Relaxed structures from a DFT study of interstitial H near the interface of HfO2/SiO2 on Si(001)

They can include metastable forms and reference structures, such as a clean host or a free molecule. Learned potentials proposed many of the starting structures, and made any amorphous part.

A periodic cell (H9Hf66O260Si244, charge -1), relaxed in HSE06:
579
Lattice="10.8885 10.8885 0 -10.8885 10.8885 0 1.0762 -0.3654 37.9438" pbc="T T T"
O -8.018 13.604 0.148
O 2.871 13.604 0.146
O -2.548 8.101 0.201
O -2.549 18.989 0.204
Si -1.41 9.258 0.263
Si -6.843 14.73 0.29
Si 4.045 14.73 0.289
Si -1.411 20.146 0.266
Si 1.611 1.72 0.424
Si 2.021 7.048 0.372
Si -6.768 9.381 0.429
Si 4.122 9.381 0.427
Si 1.611 12.608 0.422
Si 2.02 17.936 0.375
Si -3.67 6.967 0.498
Si -3.671 17.855 0.5
Si -1.697 3.565 0.62
Si -3.369 12.677 0.581
Si 7.519 12.677 0.581
Si -1.696 14.454 0.621
Si 0.261 8.142 1.545
Si 0.26 19.031 1.548
Si -8.044 10.934 1.624
Si 2.845 10.934 1.621
Si 3.04 5.454 1.715
Si -5.236 8.187 1.746
Si 5.651 8.187 1.749
Si -2.39 10.895 1.713
Si 8.496 10.896 1.715
Si -5.202 13.663 1.662
Si 5.686 13.662 1.662
Si 3.041 16.342 1.715
Si -2.563 5.379 1.8
Si -2.563 16.267 1.802
Si 0.117 2.757 1.855
Si 0.118 13.644 1.855
Si -1.084 6.787 2.993
Si -9.344 9.526 3.001
Si 1.545 9.526 2.997
Si -3.837 9.563 3.046
Si 7.049 9.564 3.048
Si -6.601 12.26 2.979
Si 4.287 12.259 2.979
Si -1.085 17.675 2.995
Si 1.575 4.152 3.067
Si -6.529 6.791 3.121
Si 4.356 6.793 3.123
Si 1.577 15.039 3.066
Si -1.089 1.285 3.189
Si -3.948 4.101 3.156
Si -1.087 12.171 3.188
Si -3.949 14.989 3.159
Si -2.524 2.702 4.432
Si 0.23 5.484 4.437
Si -7.956 8.181 4.38
Si -2.465 8.158 4.367
Si 2.928 8.183 4.382
Si -5.239 10.909 4.38
Si 5.645 10.909 4.383
Si -7.944 13.623 4.375
Si -2.522 13.587 4.431
Si 2.944 13.62 4.375
Si 0.231 16.369 4.436
Si -2.467 19.046 4.368
Si -5.229 5.46 4.533
Si -10.617 10.831 4.493
Si 0.273 10.828 4.492
Si -5.231 16.349 4.533
Si -1.14 4.086 5.766
Si 4.267 4.076 5.799
Si -3.813 6.828 5.797
Si 1.584 6.839 5.776
Si -6.583 9.536 5.752
Si -1.133 9.488 5.791
Si 4.301 9.536 5.757
Si -3.887 12.243 5.774
Si 1.624 12.25 5.783
Si 6.998 12.246 5.775
Si -9.267 12.256 5.782
Si -1.137 14.969 5.766
Si 4.27 14.961 5.797
Si -3.816 17.717 5.798
Si 1.591 17.722 5.773
Si -1.137 20.38 5.79
Si 0.23 2.727 7.127
Si 2.927 5.468 7.131
Si -5.206 8.186 7.13
Si 5.677 8.184 7.132
Si -7.916 10.901 7.147
Si -2.505 10.877 7.109
Si 8.377 10.88 7.109
Si -5.232 13.611 7.128
Si 0.231 13.605 7.126
Si 5.653 13.609 7.135
Si 2.928 16.346 7.133
Si 0.231 19.041 7.149
Si -2.478 5.444 7.158
Si 0.226 8.153 7.162
Si 2.968 10.897 7.157
Si -2.477 16.329 7.152
Si -1.157 1.36 8.464
Si -3.872 4.077 8.487
Si 1.574 4.117 8.487
Si -6.575 6.805 8.478
Si -1.128 6.803 8.531
Si 4.31 6.806 8.486
Si -9.297 9.525 8.482
Si -3.837 9.537 8.496
Si 1.59 9.521 8.498
Si 7.04 9.542 8.496
Si -1.149 12.237 8.471
Si -6.556 12.262 8.51
Si 4.332 12.256 8.519
Si -3.87 14.963 8.484
Si 1.585 14.98 8.488
Si -1.117 17.687 8.514
Si 2.974 2.783 9.822
Si -5.224 5.442 9.848
Si 5.673 5.442 9.845
Si -7.92 8.176 9.843
Si 8.399 8.17 9.849
Si 0.19 10.858 9.832
Si 11.08 10.867 9.81
Si -2.521 13.587 9.839
Si 2.966 13.642 9.846
Si 8.363 13.592 9.846
Si 0.23 5.451 9.887
Si -2.493 8.177 9.882
Si 2.971 8.176 9.862
Si -5.175 10.906 9.854
Si 5.701 10.899 9.871
Si 0.231 16.319 9.864
Si 1.578 1.382 11.055
Si 1.597 12.219 11.101
Si -1.191 4.089 11.183
Si -3.885 6.813 11.205
Si 1.594 6.834 11.229
Si 7.026 6.815 11.186
Si -6.519 9.533 11.18
Si 4.367 9.525 11.212
Si 9.73 9.535 11.238
Si -1.174 14.96 11.174
Si 1.602 17.701 11.197
Si 4.333 4.105 11.253
Si -1.142 9.522 11.279
Si -3.841 12.236 11.27
Si 7.043 12.238 11.273
Si 4.334 14.986 11.252
Si 0.192 2.663 12.415
Si -7.906 10.976 12.383
Si 0.194 13.525 12.413
Si 2.953 10.898 12.47
Si -2.522 16.342 12.537
Si -2.533 5.47 12.566
Si 3.002 5.531 12.587
Si -5.196 8.179 12.614
Si 0.291 8.217 12.633
Si 5.722 8.161 12.604
Si -5.19 13.614 12.631
Si 5.684 13.609 12.636
Si 2.975 16.393 12.585
Si 0.235 19.053 12.553
Si -2.531 10.849 12.682
Si 8.353 10.835 12.673
Si 1.549 4.062 13.68
Si -9.211 9.602 13.716
Si 1.547 14.916 13.688
Si -1.137 6.834 13.913
Si 1.804 9.486 13.931
Si -6.597 12.212 13.908
Si -1.063 12.193 13.914
Si 4.301 12.192 13.908
Si 9.797 12.214 13.896
Si -1.143 17.697 13.904
Si -6.634 6.92 14.022
Si 4.296 6.934 14.012
Si -3.837 14.996 13.983
Si 7.019 15.006 13.996
Si -3.875 9.482 14.126
Si 7.02 9.477 14.122
Si 2.623 2.528 15.039
Si 0.053 5.188 15.044
Si 2.641 13.389 15.046
Si 0.059 16.059 15.037
Si 0.569 0.188 15.128
Si -2.137 13.844 15.149
Si -2.153 2.971 15.16
Si 5.883 5.747 15.249
Si -7.601 8.78 15.193
Si -5.782 10.405 15.203
Si 5.142 10.427 15.218
Si 0.589 11.043 15.157
Si -5.035 5.759 15.28
Si -2.652 7.844 15.443
Si 8.246 7.838 15.432
O 1.576 1.391 15.57
O -1.038 4.084 15.64
Si 3.542 8.623 15.59
O 1.579 12.278 15.586
O -1.032 14.966 15.646
O 7.097 6.731 15.735
O -3.827 6.756 15.724
H 0.83 5.798 16.143
H 0.838 16.687 16.127
O 3.024 3.339 16.387
O 3.052 14.22 16.387
O -2.729 13.104 16.484
O 8.184 13.102 16.499
O 0.324 21.145 16.532
H 4.497 8.06 16.635
O 0.215 10.353 16.607
H -5.504 10.825 16.607
H 5.563 10.951 16.552
O 5.169 5.321 16.654
O 2.285 8.662 16.724
O 5.129 16.301 16.699
O 2.505 19.557 16.666
O -1.969 18.989 16.924
O -2.043 8.103 16.956
Si 1.294 20.266 17.504
Si 1.167 9.434 17.568
Si 2.574 3.417 17.933
Si 2.585 14.295 17.927
O 6.469 14.445 17.893
O -0.855 5.971 18.004
Si -3.021 13.603 17.988
Si 7.865 13.633 17.988
O -4.423 14.402 17.959
O -0.847 16.824 17.987
O 1.06 4.028 18.079
Si 5.32 4.642 18.091
O 1.069 14.9 18.062
Si 5.311 15.549 18.103
Si -1.173 7.548 18.214
Si -1.093 18.414 18.166
O 0.345 19.156 18.199
O 0.199 8.373 18.316
O -1.674 3.526 18.475
O -1.666 14.378 18.473
O 2.645 1.938 18.56
O 3.821 4.235 18.599
Si -0.397 4.543 18.634
O 2.664 12.829 18.573
O 3.82 15.126 18.606
Si -0.39 15.398 18.624
O -8.924 10.286 18.666
O 1.893 10.319 18.721
O -3.384 12.365 18.939
O 7.483 12.422 18.963
O -4.954 5.578 19.288
O 5.934 5.585 19.265
Si -8.839 11.674 19.496
Si 2.036 11.704 19.524
O -1.861 18.662 19.609
O -1.967 7.742 19.653
O 0.543 1.278 19.876
O 0.548 12.247 19.913
O -4.22 10.082 19.98
O 6.654 10.111 19.966
O -0.194 4.763 20.214
Si -3.351 11.442 20.245
Si 7.523 11.466 20.245
O -0.187 15.626 20.203
O -1.762 11.155 20.473
O 9.11 11.159 20.463
Si -4.527 5.202 20.803
O -7.976 11.505 20.848
Si -4.529 16.095 20.78
O 2.909 11.524 20.87
Si -0.509 1.048 21.051
O -3.089 4.549 21.098
Si -0.509 11.954 21.066
O -3.087 15.451 21.088
Si -1.729 7.999 21.236
Si -1.703 18.894 21.206
Hf -4.905 8.807 21.294
Hf 5.98 8.816 21.264
O -5.633 15.074 21.423
O 5.253 15.072 21.441
O -4.536 6.672 21.509
O 6.344 6.677 21.489
O -0.565 8.955 21.623
O -3.832 12.115 21.626
O 7.053 12.13 21.632
O -0.555 19.857 21.625
O 3.229 5.788 21.668
O 3.228 16.676 21.677
Hf -1.194 4.483 21.819
Hf -1.19 15.377 21.811
O -0.865 2.432 21.895
O -6.75 8.253 21.896
O 4.142 8.257 21.9
O -0.881 13.324 21.923
O 7.828 8.568 22.012
O -1.595 6.589 22.087
O 1.544 7.735 22.146
O -3.066 8.57 22.07
O -1.586 17.483 22.058
O 2.831 3.177 22.166
Si 3.868 4.397 22.186
O 2.823 14.071 22.186
Si 3.865 15.286 22.201
O 1.541 18.623 22.152
O 0.154 0.303 22.331
O 0.153 11.191 22.336
Si 3 7.215 22.371
Si 2.998 18.104 22.378
O -5.489 10.276 22.572
O 5.419 10.268 22.567
Hf -7.773 11.951 22.756
Hf 3.108 11.953 22.777
Hf 0.681 9.259 23.122
O 0.37 15.722 23.148
Hf 0.683 20.151 23.13
O 0.368 4.824 23.151
Hf -3.335 6.648 23.334
O -8.307 9.99 23.28
O 2.581 9.985 23.282
Hf -3.334 17.534 23.304
Hf -4.327 11.755 23.513
Hf 6.562 11.757 23.515
O -6.019 12.84 23.566
O 4.872 12.843 23.57
O 1.574 1.846 23.72
O 1.563 12.737 23.732
O 3.825 4.623 23.843
O -4.44 5.022 23.836
O -4.437 15.913 23.825
Hf -0.465 1.57 23.943
O 3.822 15.516 23.856
O -2.054 15.773 23.941
O -2.054 4.882 23.957
O 3.329 7.229 24.044
O 5.865 7.618 24.049
Hf -0.471 12.456 23.955
O -2.503 12.888 24.009
O 8.392 12.891 24.004
O -5.031 7.622 24.059
Hf -6.461 9.217 24.125
Hf 4.434 9.208 24.109
O 3.325 18.125 24.051
Hf 1.829 3.854 24.172
Hf 1.822 14.746 24.177
Hf -0.482 6.055 24.726
O 0.557 7.851 24.657
O -0.266 10.633 24.735
O 10.626 10.639 24.732
Hf -0.486 16.946 24.721
O 0.552 18.743 24.662
O -2.182 7.456 24.79
O -2.188 18.343 24.772
O -4.68 10.173 24.888
O 6.201 10.174 24.89
Hf 5.026 5.935 24.99
Hf -3.406 14.515 25.013
Hf 7.483 14.513 25.019
Hf 5.022 16.825 25
O -7.187 11.235 25.076
O 3.693 11.245 25.071
O 0.102 3.083 25.259
O 0.095 13.979 25.264
O 1.358 5.506 25.453
O -4.336 12.584 25.523
O 6.556 12.585 25.523
O 1.352 16.398 25.456
Hf -6.37 13.092 25.701
Hf 4.518 13.095 25.704
O 2.698 3.03 25.891
O 2.696 13.919 25.894
O -5.321 14.913 25.934
O 5.567 14.914 25.945
Hf 2.141 7.337 26.004
O -7.197 8.793 26.028
O 3.693 8.794 26.015
Hf 2.136 18.226 26.009
O -4.207 6.286 26.338
O 6.68 6.286 26.334
O 3.737 6.044 26.508
O -2.292 9.784 26.523
O 8.596 9.784 26.514
O 3.732 16.934 26.513
O -1.114 6.016 26.608
O -1.123 16.906 26.6
Hf -4.074 10.663 26.747
Hf 6.813 10.663 26.746
Hf -2.602 7.596 26.785
Hf 8.284 7.596 26.773
Hf -0.372 10.446 26.787
Hf 10.514 10.447 26.786
O 1.446 0.791 26.86
O -2.918 3.77 26.915
O 1.268 9.139 26.871
Hf -7.88 10.488 26.915
Hf 3.009 10.487 26.905
O 1.445 11.68 26.86
O -2.92 14.658 26.911
O 1.266 20.029 26.874
O -0.971 12.362 27.044
O 9.918 12.362 27.046
Hf 0.925 2.729 27.157
Hf 0.925 13.618 27.159
O 4.678 11.807 27.348
O -6.212 11.81 27.351
O -4.398 8.846 27.562
O 6.492 8.845 27.561
Hf -4.392 4.933 27.903
Hf -4.392 15.823 27.898
O -0.927 7.95 28.024
O -0.929 18.838 28.017
O 1.928 6.919 28.063
O 1.924 17.808 28.069
O -0.515 3.929 28.203
O -3.642 12.045 28.178
O 7.247 12.045 28.179
O -0.517 14.82 28.201
O 2.228 3.803 28.32
O 2.227 14.694 28.322
Hf -2.03 13.403 28.378
Hf 8.86 13.402 28.381
Hf 3.365 5.488 28.491
O -5.993 14.589 28.477
O 4.894 14.589 28.484
Hf 3.364 16.378 28.496
O -2.877 17.077 28.547
O -2.874 6.187 28.551
Hf -0.942 5.874 28.745
Hf -0.946 16.765 28.741
O -5.685 6.418 28.848
O 5.203 6.418 28.846
O -8.128 9.731 28.877
O 2.765 9.73 28.871
O -0.275 10.344 28.869
O 10.609 10.345 28.868
Hf 0.822 8.526 28.973
Hf 0.816 19.415 28.975
Hf -5.306 12.784 29.201
Hf 5.583 12.782 29.203
O 0.912 1.884 29.364
Hf -5.131 8.355 29.392
Hf 5.759 8.354 29.391
O 0.912 12.774 29.363
O -3.602 14.369 29.411
O 7.287 14.368 29.414
O -5.497 10.504 29.653
O 5.392 10.504 29.652
O -7.171 12.412 29.901
O 3.717 12.411 29.901
O 0.169 6.95 30.109
O 0.16 17.84 30.109
Hf 2.347 2.989 30.202
Hf 2.348 13.877 30.203
O -1.632 12.77 30.265
O 9.256 12.77 30.268
O 2.883 5.122 30.376
O -3.52 8.235 30.377
O 7.368 8.234 30.379
O 2.882 16.011 30.379
Hf -7.293 10.383 30.527
Hf 3.594 10.381 30.524
Hf -0.005 11.388 30.581
Hf 10.883 11.388 30.582
O -1.351 4.653 30.767
O -1.352 15.541 30.766
O -6.481 8.501 30.901
O 4.408 8.501 30.898
O 0.901 9.371 30.88
O 0.894 20.259 30.882
O -5.04 13.389 31.246
O 5.849 13.388 31.247
Hf -2.968 14.14 31.399
Hf 7.921 14.14 31.401
O 1.934 0.856 31.608
O 1.935 11.746 31.607
O 1.062 3.697 31.67
O 1.062 14.584 31.67
Si -3.176 8.422 31.942
Si 7.71 8.422 31.944
Si -0.307 4.503 31.979
Si -0.308 15.391 31.978
O 3.511 3.402 32.06
O -3.819 4.931 32.095
Hf 0.272 7.874 32.138
O 3.511 14.291 32.06
O -3.818 15.819 32.096
Hf 0.269 18.762 32.14
O -1.717 7.86 32.19
O -1.72 18.747 32.194
O 2.4 7.224 32.258
O -3.423 9.964 32.329
O 7.464 9.964 32.33
O -1.011 10.997 32.276
O 9.876 10.997 32.278
O 2.398 18.113 32.26
Hf 2.516 5.199 32.461
Si -6.065 13.493 32.514
Si 4.824 13.493 32.515
Hf 2.514 16.087 32.463
O 0.354 5.824 32.615
O -3.071 12.608 32.635
O 7.816 12.608 32.637
O 0.353 16.711 32.614
O -7.685 9.85 32.702
O 3.205 9.85 32.7
O -4.376 7.6 32.761
O 6.509 7.6 32.763
Si -2.477 11.149 32.931
Si 8.411 11.149 32.933
O -6.649 12.016 32.877
O 4.239 12.017 32.878
O 4.735 5.966 32.952
Hf -6.833 7.966 32.963
Hf 4.058 7.966 32.962
Si -8.157 11.371 32.997
Si 2.732 11.371 32.995
O 4.735 16.856 32.954
O -1.104 3.598 33.096
Si -4.506 5.952 33.104
Si 6.382 5.952 33.104
O -1.104 14.486 33.096
O 0.294 8.717 33.932
O -5.462 14.195 33.854
O 5.426 14.196 33.855
O 0.292 19.605 33.934
O 1.916 0.787 34.318
O 1.916 11.676 34.316
O 2.445 5.222 34.419
O 2.444 16.111 34.422
O -3.697 5.85 34.515
O -3.699 16.739 34.517
O -2.62 10.966 34.553
O 8.268 10.966 34.554
Si -0.895 3.44 34.755
O 3.42 7.635 34.816
Si -0.896 14.329 34.754
O 3.418 18.525 34.818
O 0.627 2.884 35.103
O 0.627 13.772 35.102
O 3.488 2.525 35.34
O -1.257 4.91 35.304
O -1.625 7.461 35.25
O -2.088 13.396 35.27
O 3.488 13.414 35.339
O 8.801 13.395 35.271
O -1.258 15.799 35.304
O -1.626 18.349 35.253
Si 2.451 6.471 35.441
Si -0.133 8.139 35.367
Si -5.776 13.675 35.384
Si 5.112 13.676 35.384
Si 2.45 17.36 35.443
Si -0.134 19.027 35.369
Si 1.959 1.947 35.46
Si -2.403 6.062 35.487
O -4.682 12.458 35.519
O 6.206 12.459 35.52
Si 1.959 12.836 35.459
Si -2.404 16.95 35.489
Si -3.07 12.135 35.571
Si 7.818 12.135 35.572
O 0.944 6.991 35.725
O 0.942 17.879 35.727
O -0.079 9.215 36.61
O -5.449 14.676 36.628
O 5.439 14.677 36.627
O -0.081 20.103 36.613
O 1.88 1.246 36.916
O 2.876 5.907 36.903
O 1.88 12.135 36.914
O 2.875 16.796 36.905
O -3.026 6.001 36.982
O -3.026 16.889 36.984
O -2.735 11.68 37.072
O 8.153 11.68 37.072
H -0.148 3.622 37.23
H -5.047 9.589 37.16
H 5.844 9.587 37.16
H -0.148 14.512 37.232
O -6.775 7.886 37.896
O 4.116 7.885 37.894
